Relaxed structures from a DFT study of Al on Ga's site next to interstitial H in GaN (P63mc)

They can include metastable forms, forms that only their symmetry keeps from distorting, and reference structures, such as a clean host or a free molecule. Many lattices were held, and may come from another functional. Learned potentials proposed many of the starting structures, and made any amorphous part.

A supercell with the defect (1 Al, 35 Ga, 1 H and 36 N atoms, charge +1), relaxed in r2SCAN:
73
Lattice="-7.9599 2.7574 5.1846 7.9599 -2.7574 5.1846 4.7759 8.2721 5.1846" pbc="T T T"
N 0.058 1.815 1.979
Ga -1.562 0.921 2.595
Al 1.594 0.981 2.67
N 6.383 -1.839 4.548
N -1.596 0.924 4.544
N 4.781 0.922 4.539
N -0.002 3.684 4.54
N 3.187 3.683 4.544
N 1.593 0.93 4.553
N -3.192 3.677 4.554
Ga 4.8 -0.907 5.182
Ga -3.181 1.845 5.191
Ga 3.199 1.849 5.175
Ga 6.37 1.837 5.185
Ga -0.012 1.853 5.176
Ga -1.593 4.596 5.185
Ga 1.591 4.593 5.185
Ga 4.777 4.59 5.19
Ga 3.178 7.358 5.189
H 6.377 7.418 6.402
N 4.819 -0.908 7.128
N -3.192 1.835 7.144
N 6.371 1.839 7.137
N -0.021 1.858 7.121
N 3.211 1.854 7.121
N -1.605 4.595 7.137
N 1.591 4.587 7.139
N 4.779 4.613 7.143
N 7.951 4.612 7.142
N 0.002 7.322 7.127
N 3.19 7.35 7.142
N -4.828 4.564 7.163
N 6.369 7.409 7.413
Ga 1.595 1.008 7.698
Ga 0.084 9.149 7.694
Ga -1.589 0.926 7.78
Ga 4.786 0.925 7.785
Ga 7.962 0.922 7.774
Ga -3.195 3.68 7.775
Ga -0.011 3.689 7.783
Ga 3.187 3.684 7.78
Ga 6.366 3.677 7.775
Ga 9.538 3.673 7.779
Ga -4.79 6.421 7.778
Ga -1.596 6.425 7.783
Ga 1.595 6.419 7.778
Ga 4.735 6.417 7.843
Ga 8.004 6.415 7.846
N 1.594 0.956 9.679
N 0.001 3.67 9.737
N 3.179 3.666 9.732
N 6.367 3.674 9.723
N 9.557 3.676 9.729
N -1.593 6.437 9.734
N 1.584 6.432 9.728
N -3.22 9.17 9.679
N 0.038 9.17 9.68
Ga -1.593 10.104 9.673
N 4.77 6.432 9.785
N 7.968 6.433 9.788
Ga 0.003 1.837 10.388
Ga 3.185 1.834 10.388
Ga 1.591 4.594 10.37
Ga 4.773 4.572 10.366
Ga 7.96 4.572 10.367
Ga -0.006 7.345 10.374
Ga 3.161 7.362 10.367
Ga 6.368 7.362 10.394
N 1.591 4.599 12.32
N 4.767 4.56 12.311
N 3.154 7.366 12.312
N 6.37 7.352 12.406
Ga 4.699 6.388 12.878

A supercell with the defect (1 Al, 35 Ga, 1 H and 36 N atoms, charge +1), relaxed in HSE06:
73
Lattice="-7.9599 2.7574 5.1846 7.9599 -2.7574 5.1846 4.7759 8.2721 5.1846" pbc="T T T"
N 0.055 1.816 1.979
Ga -1.562 0.919 2.595
Al 1.594 0.982 2.675
N 6.383 -1.84 4.548
N -1.597 0.923 4.545
N 4.781 0.922 4.541
N -0.002 3.685 4.541
N 3.187 3.684 4.545
N 1.593 0.932 4.562
N -3.192 3.677 4.554
Ga 4.801 -0.907 5.182
Ga -3.182 1.845 5.189
Ga 3.201 1.85 5.176
Ga 6.371 1.837 5.185
Ga -0.014 1.854 5.176
Ga -1.593 4.596 5.184
Ga 1.591 4.593 5.184
Ga 4.778 4.591 5.188
Ga 3.179 7.357 5.187
H 6.377 7.433 6.413
N 4.818 -0.909 7.128
N -3.192 1.834 7.144
N 6.371 1.839 7.138
N -0.021 1.858 7.122
N 3.211 1.854 7.122
N -1.605 4.595 7.138
N 1.591 4.587 7.139
N 4.779 4.614 7.144
N 7.951 4.613 7.143
N 0.002 7.321 7.127
N 3.191 7.349 7.143
N -4.825 4.566 7.162
N 6.369 7.406 7.42
Ga 1.595 1.011 7.695
Ga 0.086 9.147 7.691
Ga -1.589 0.925 7.778
Ga 4.787 0.925 7.783
Ga 7.962 0.923 7.773
Ga -3.194 3.678 7.775
Ga -0.011 3.689 7.782
Ga 3.187 3.684 7.779
Ga 6.367 3.677 7.775
Ga 9.538 3.673 7.778
Ga -4.79 6.421 7.777
Ga -1.596 6.425 7.782
Ga 1.595 6.419 7.777
Ga 4.735 6.416 7.844
Ga 8.004 6.415 7.847
N 1.594 0.951 9.678
N 0.001 3.669 9.738
N 3.179 3.665 9.732
N 6.366 3.674 9.724
N 9.557 3.676 9.73
N -1.593 6.437 9.734
N 1.584 6.432 9.729
N -3.218 9.171 9.677
N 0.035 9.171 9.678
Ga -1.593 10.103 9.656
N 4.769 6.431 9.787
N 7.97 6.432 9.79
Ga 0.004 1.836 10.386
Ga 3.183 1.832 10.385
Ga 1.591 4.593 10.369
Ga 4.772 4.57 10.365
Ga 7.96 4.572 10.366
Ga -0.006 7.346 10.372
Ga 3.16 7.362 10.366
Ga 6.368 7.361 10.392
N 1.591 4.599 12.321
N 4.766 4.56 12.311
N 3.154 7.366 12.312
N 6.37 7.352 12.409
Ga 4.696 6.387 12.875

A supercell with the defect (1 Al, 35 Ga, 1 H and 36 N atoms, charge +1), relaxed in PBEsol:
73
Lattice="-7.9599 2.7574 5.1846 7.9599 -2.7574 5.1846 4.7759 8.2721 5.1846" pbc="T T T"
N 0.05 1.819 1.976
Ga -1.564 0.921 2.596
Al 1.594 0.982 2.671
N 6.382 -1.84 4.548
N -1.597 0.924 4.544
N 4.781 0.922 4.54
N -0.002 3.684 4.54
N 3.187 3.684 4.544
N 1.592 0.931 4.563
N -3.191 3.677 4.553
Ga 4.8 -0.907 5.183
Ga -3.182 1.845 5.191
Ga 3.201 1.849 5.177
Ga 6.37 1.837 5.186
Ga -0.014 1.853 5.177
Ga -1.593 4.596 5.185
Ga 1.591 4.593 5.185
Ga 4.778 4.59 5.19
Ga 3.178 7.357 5.189
H 6.378 7.412 6.393
N 4.817 -0.907 7.128
N -3.191 1.835 7.144
N 6.37 1.84 7.137
N -0.022 1.859 7.122
N 3.212 1.854 7.122
N -1.603 4.596 7.138
N 1.591 4.587 7.138
N 4.778 4.613 7.143
N 7.952 4.611 7.142
N 0.002 7.321 7.127
N 3.19 7.35 7.143
N -4.82 4.568 7.159
N 6.37 7.401 7.417
Ga 1.595 1.01 7.696
Ga 0.084 9.148 7.693
Ga -1.59 0.925 7.78
Ga 4.787 0.925 7.785
Ga 7.961 0.924 7.774
Ga -3.192 3.68 7.776
Ga -0.01 3.69 7.784
Ga 3.187 3.684 7.78
Ga 6.367 3.677 7.776
Ga 9.538 3.673 7.779
Ga -4.788 6.423 7.778
Ga -1.595 6.426 7.784
Ga 1.595 6.419 7.778
Ga 4.735 6.416 7.844
Ga 8.005 6.414 7.847
N 1.594 0.957 9.679
N 0 3.671 9.737
N 3.179 3.667 9.732
N 6.367 3.674 9.724
N 9.557 3.675 9.729
N -1.593 6.437 9.734
N 1.584 6.432 9.728
N -3.221 9.17 9.678
N 0.038 9.17 9.679
Ga -1.593 10.104 9.665
N 4.769 6.432 9.786
N 7.969 6.432 9.789
Ga 0.001 1.838 10.386
Ga 3.186 1.834 10.386
Ga 1.59 4.593 10.37
Ga 4.772 4.571 10.366
Ga 7.96 4.572 10.367
Ga -0.006 7.345 10.374
Ga 3.16 7.362 10.367
Ga 6.368 7.36 10.393
N 1.591 4.598 12.321
N 4.768 4.56 12.311
N 3.153 7.367 12.312
N 6.37 7.352 12.405
Ga 4.697 6.388 12.876

A supercell with the defect (1 Al, 35 Ga, 1 H and 36 N atoms, charge +1), relaxed in RPBE:
73
Lattice="-7.9599 2.7574 5.1846 7.9599 -2.7574 5.1846 4.7759 8.2721 5.1846" pbc="T T T"
N 0.059 1.814 1.98
Ga -1.561 0.92 2.596
Al 1.594 0.982 2.67
N 6.383 -1.84 4.549
N -1.597 0.924 4.544
N 4.781 0.922 4.539
N -0.002 3.685 4.54
N 3.187 3.684 4.544
N 1.592 0.93 4.552
N -3.192 3.677 4.555
Ga 4.8 -0.907 5.181
Ga -3.181 1.846 5.192
Ga 3.199 1.848 5.174
Ga 6.37 1.836 5.186
Ga -0.012 1.852 5.175
Ga -1.593 4.596 5.186
Ga 1.591 4.593 5.185
Ga 4.778 4.588 5.191
Ga 3.177 7.358 5.19
H 6.378 7.432 6.389
N 4.82 -0.907 7.128
N -3.191 1.836 7.144
N 6.371 1.838 7.137
N -0.022 1.858 7.121
N 3.213 1.854 7.121
N -1.605 4.595 7.138
N 1.591 4.586 7.139
N 4.78 4.614 7.143
N 7.95 4.613 7.142
N 0.001 7.32 7.127
N 3.19 7.35 7.142
N -4.829 4.563 7.164
N 6.37 7.413 7.404
Ga 1.595 1.01 7.698
Ga 0.086 9.148 7.694
Ga -1.589 0.925 7.781
Ga 4.786 0.925 7.786
Ga 7.962 0.921 7.773
Ga -3.195 3.68 7.775
Ga -0.011 3.689 7.784
Ga 3.188 3.684 7.78
Ga 6.367 3.676 7.776
Ga 9.537 3.673 7.779
Ga -4.79 6.42 7.778
Ga -1.596 6.426 7.784
Ga 1.596 6.419 7.778
Ga 4.738 6.418 7.839
Ga 8.002 6.417 7.843
N 1.594 0.957 9.685
N 0 3.668 9.738
N 3.179 3.665 9.732
N 6.366 3.674 9.723
N 9.557 3.676 9.729
N -1.593 6.436 9.735
N 1.584 6.432 9.728
N -3.222 9.169 9.683
N 0.039 9.169 9.685
Ga -1.593 10.102 9.673
N 4.771 6.433 9.784
N 7.967 6.434 9.787
Ga 0.003 1.836 10.391
Ga 3.185 1.833 10.39
Ga 1.591 4.593 10.37
Ga 4.772 4.572 10.364
Ga 7.959 4.572 10.366
Ga -0.007 7.344 10.375
Ga 3.16 7.362 10.366
Ga 6.368 7.362 10.395
N 1.591 4.599 12.32
N 4.767 4.558 12.31
N 3.152 7.367 12.312
N 6.37 7.352 12.405
Ga 4.697 6.387 12.877
